Relaxed crystal structures

Zn2TiO4 (Imma), relaxed in r2SCANh:
{"group": "Imma", "cell": {"a": 5.874, "b": 5.949, "c": 8.586}, "sites": [["Zn", "4c", 0.25, 0.25, 0.25], ["Zn", "4e", 0, 0.25, 0.639], ["Ti", "4a", 0, 0, 0], ["O", "8h", 0, 0.013, 0.2251], ["O", "8i", 0.224, 0.25, 0.9972]]}

Zn16HfTi7O32 (C2/m), relaxed in r2SCANh:
{"group": "C2/m", "cell": {"a": 11.978, "b": 11.779, "c": 10.475, "beta": 124.81}, "sites": [["Zn", "4i", 0.1956, 0, 0.6381], ["Zn", "4i", 0.3082, 0, 0.3634], ["Zn", "8j", 0.0002, 0.1248, 0.2545], ["Zn", "8j", 0.0003, 0.3749, 0.2499], ["Zn", "8j", 0.1964, 0.2511, 0.1405], ["Hf", "2a", 0, 0, 0], ["Ti", "2b", 0, 0.5, 0], ["Ti", "4f", 0.25, 0.25, 0.5], ["Ti", "4h", 0, 0.2511, 0.5], ["Ti", "4i", 0.2536, 0, 0.9987], ["O", "4i", 0.1102, 0, 0.239], ["O", "4i", 0.1326, 0, 0.7744], ["O", "4i", 0.3694, 0, 0.2249], ["O", "4i", 0.3944, 0, 0.7747], ["O", "8j", 0.1052, 0.2504, 0.7243], ["O", "8j", 0.1249, 0.3884, 0.0033], ["O", "8j", 0.1257, 0.3616, 0.5019], ["O", "8j", 0.1268, 0.1388, 0.5041], ["O", "8j", 0.1312, 0.2498, 0.275], ["O", "8j", 0.1328, 0.1154, 0.0016]]}

Zn16Ti7SiO32 (C2/m), relaxed in r2SCANh:
{"group": "C2/m", "cell": {"a": 11.831, "b": 11.708, "c": 10.381, "beta": 124.51}, "sites": [["Zn", "4i", 0.0549, 0, 0.3617], ["Zn", "4i", 0.4447, 0, 0.6451], ["Zn", "8j", 0.0548, 0.2541, 0.8638], ["Zn", "8j", 0.2457, 0.3747, 0.245], ["Zn", "8j", 0.2484, 0.3755, 0.7483], ["Ti", "2a", 0, 0, 0], ["Ti", "4f", 0.25, 0.25, 0.5], ["Ti", "4h", 0, 0.2493, 0.5], ["Ti", "4i", 0.2507, 0, 0.9988], ["Si", "2b", 0, 0.5, 0], ["O", "4i", 0.1183, 0, 0.2245], ["O", "4i", 0.1444, 0, 0.7748], ["O", "4i", 0.356, 0, 0.2244], ["O", "4i", 0.3908, 0, 0.7924], ["O", "8j", 0.1129, 0.3938, 0.9973], ["O", "8j", 0.1189, 0.2498, 0.7265], ["O", "8j", 0.1229, 0.3628, 0.4952], ["O", "8j", 0.1248, 0.1372, 0.4996], ["O", "8j", 0.1257, 0.1126, 0.9971], ["O", "8j", 0.1441, 0.2487, 0.2747]]}

PbZn16Ti7O32 (C2/m), relaxed in r2SCANh:
{"group": "C2/m", "cell": {"a": 12.021, "b": 11.813, "c": 10.473, "beta": 124.92}, "sites": [["Pb", "2a", 0, 0, 0], ["Zn", "4i", 0.0536, 0, 0.3635], ["Zn", "4i", 0.4408, 0, 0.6365], ["Zn", "8j", 0.0553, 0.2512, 0.8592], ["Zn", "8j", 0.2442, 0.3738, 0.7464], ["Zn", "8j", 0.25, 0.1248, 0.7498], ["Ti", "2b", 0, 0.5, 0], ["Ti", "4f", 0.25, 0.25, 0.5], ["Ti", "4h", 0, 0.2486, 0.5], ["Ti", "4i", 0.2586, 0, 0.0038], ["O", "4i", 0.1338, 0, 0.2445], ["O", "4i", 0.1448, 0, 0.7764], ["O", "4i", 0.3603, 0, 0.2274], ["O", "4i", 0.3793, 0, 0.774], ["O", "8j", 0.1183, 0.2484, 0.7238], ["O", "8j", 0.1205, 0.389, 0.9959], ["O", "8j", 0.1227, 0.3606, 0.4961], ["O", "8j", 0.124, 0.1383, 0.498], ["O", "8j", 0.139, 0.1202, 0.0028], ["O", "8j", 0.144, 0.2502, 0.2747]]}

Zn16Ti7SnO32 (C2/m), relaxed in r2SCANh:
{"group": "C2/m", "cell": {"a": 11.969, "b": 11.783, "c": 10.459, "beta": 124.81}, "sites": [["Zn", "4i", 0.058, 0, 0.3627], ["Zn", "4i", 0.4458, 0, 0.6386], ["Zn", "8j", 0.055, 0.2502, 0.8599], ["Zn", "8j", 0.2467, 0.1257, 0.7479], ["Zn", "8j", 0.2494, 0.3752, 0.7492], ["Ti", "2a", 0, 0, 0], ["Ti", "4f", 0.25, 0.25, 0.5], ["Ti", "4h", 0, 0.2507, 0.5], ["Ti", "4i", 0.2434, 0, 0.9969], ["Sn", "2b", 0, 0.5, 0], ["O", "4i", 0.1199, 0, 0.2252], ["O", "4i", 0.141, 0, 0.7737], ["O", "4i", 0.3552, 0, 0.2238], ["O", "4i", 0.3726, 0, 0.7646], ["O", "8j", 0.1186, 0.2508, 0.7245], ["O", "8j", 0.1219, 0.1114, 0.9962], ["O", "8j", 0.1232, 0.1387, 0.4969], ["O", "8j", 0.1236, 0.3618, 0.4973], ["O", "8j", 0.1309, 0.3839, 0.0007], ["O", "8j", 0.1442, 0.2494, 0.2751]]}

Zn16Ti7GeO32 (C2/m), relaxed in r2SCANh:
{"group": "C2/m", "cell": {"a": 11.884, "b": 11.742, "c": 10.409, "beta": 124.64}, "sites": [["Zn", "4i", 0.0562, 0, 0.3623], ["Zn", "4i", 0.4456, 0, 0.6425], ["Zn", "8j", 0.0547, 0.2525, 0.8621], ["Zn", "8j", 0.248, 0.3743, 0.2468], ["Zn", "8j", 0.2486, 0.3755, 0.7484], ["Ti", "2a", 0, 0, 0], ["Ti", "4f", 0.25, 0.25, 0.5], ["Ti", "4h", 0, 0.2495, 0.5], ["Ti", "4i", 0.2476, 0, 0.9979], ["Ge", "2b", 0, 0.5, 0], ["O", "4i", 0.1189, 0, 0.2248], ["O", "4i", 0.143, 0, 0.7743], ["O", "4i", 0.3555, 0, 0.2242], ["O", "4i", 0.3842, 0, 0.782], ["O", "8j", 0.1188, 0.2501, 0.7258], ["O", "8j", 0.12, 0.3896, 0.9986], ["O", "8j", 0.123, 0.3623, 0.4958], ["O", "8j", 0.1242, 0.1121, 0.9967], ["O", "8j", 0.1244, 0.1377, 0.4987], ["O", "8j", 0.1443, 0.2488, 0.2749]]}

Zn16ZrTi7O32 (C2/m), relaxed in r2SCANh:
{"group": "C2/m", "cell": {"a": 11.991, "b": 11.779, "c": 10.477, "beta": 124.84}, "sites": [["Zn", "4i", 0.1957, 0, 0.6381], ["Zn", "4i", 0.3086, 0, 0.3636], ["Zn", "8j", 0.0001, 0.1247, 0.2549], ["Zn", "8j", 0.0003, 0.3748, 0.2497], ["Zn", "8j", 0.1967, 0.2514, 0.1407], ["Zr", "2a", 0, 0, 0], ["Ti", "2b", 0, 0.5, 0], ["Ti", "4f", 0.25, 0.25, 0.5], ["Ti", "4h", 0, 0.2513, 0.5], ["Ti", "4i", 0.2539, 0, 0.9988], ["O", "4i", 0.1107, 0, 0.2402], ["O", "4i", 0.1325, 0, 0.7741], ["O", "4i", 0.3697, 0, 0.2251], ["O", "4i", 0.3944, 0, 0.7745], ["O", "8j", 0.1051, 0.2505, 0.7243], ["O", "8j", 0.1246, 0.3884, 0.0033], ["O", "8j", 0.1257, 0.3615, 0.5018], ["O", "8j", 0.1269, 0.139, 0.5043], ["O", "8j", 0.1311, 0.2496, 0.2749], ["O", "8j", 0.1341, 0.1157, 0.0015]]}

Zn16Ti5Ge3O32 (C2/m), no spin, relaxed in r2SCANh:
{"group": "C2/m", "cell": {"a": 11.851, "b": 11.734, "c": 10.335, "beta": 124.48}, "sites": [["Zn", "4i", 0.0546, 0, 0.3646], ["Zn", "4i", 0.4471, 0, 0.6402], ["Zn", "8j", 0.0541, 0.2526, 0.8598], ["Zn", "8j", 0.2491, 0.3746, 0.249], ["Zn", "8j", 0.2481, 0.3758, 0.7469], ["Ti", "2a", 0, 0, 0], ["Ti", "4f", 0.25, 0.25, 0.5], ["Ge", "4h", 0, 0.2497, 0.5], ["Ti", "4i", 0.2478, 0, 0.9979], ["Ge", "2b", 0, 0.5, 0], ["O", "4i", 0.1184, 0, 0.2261], ["O", "4i", 0.1435, 0, 0.7742], ["O", "4i", 0.355, 0, 0.2241], ["O", "4i", 0.3846, 0, 0.7808], ["O", "8j", 0.1153, 0.2502, 0.7181], ["O", "8j", 0.1203, 0.389, 0.9988], ["O", "8j", 0.1203, 0.3611, 0.497], ["O", "8j", 0.1244, 0.1127, 0.9968], ["O", "8j", 0.1213, 0.1391, 0.4994], ["O", "8j", 0.1439, 0.2489, 0.2754]]}
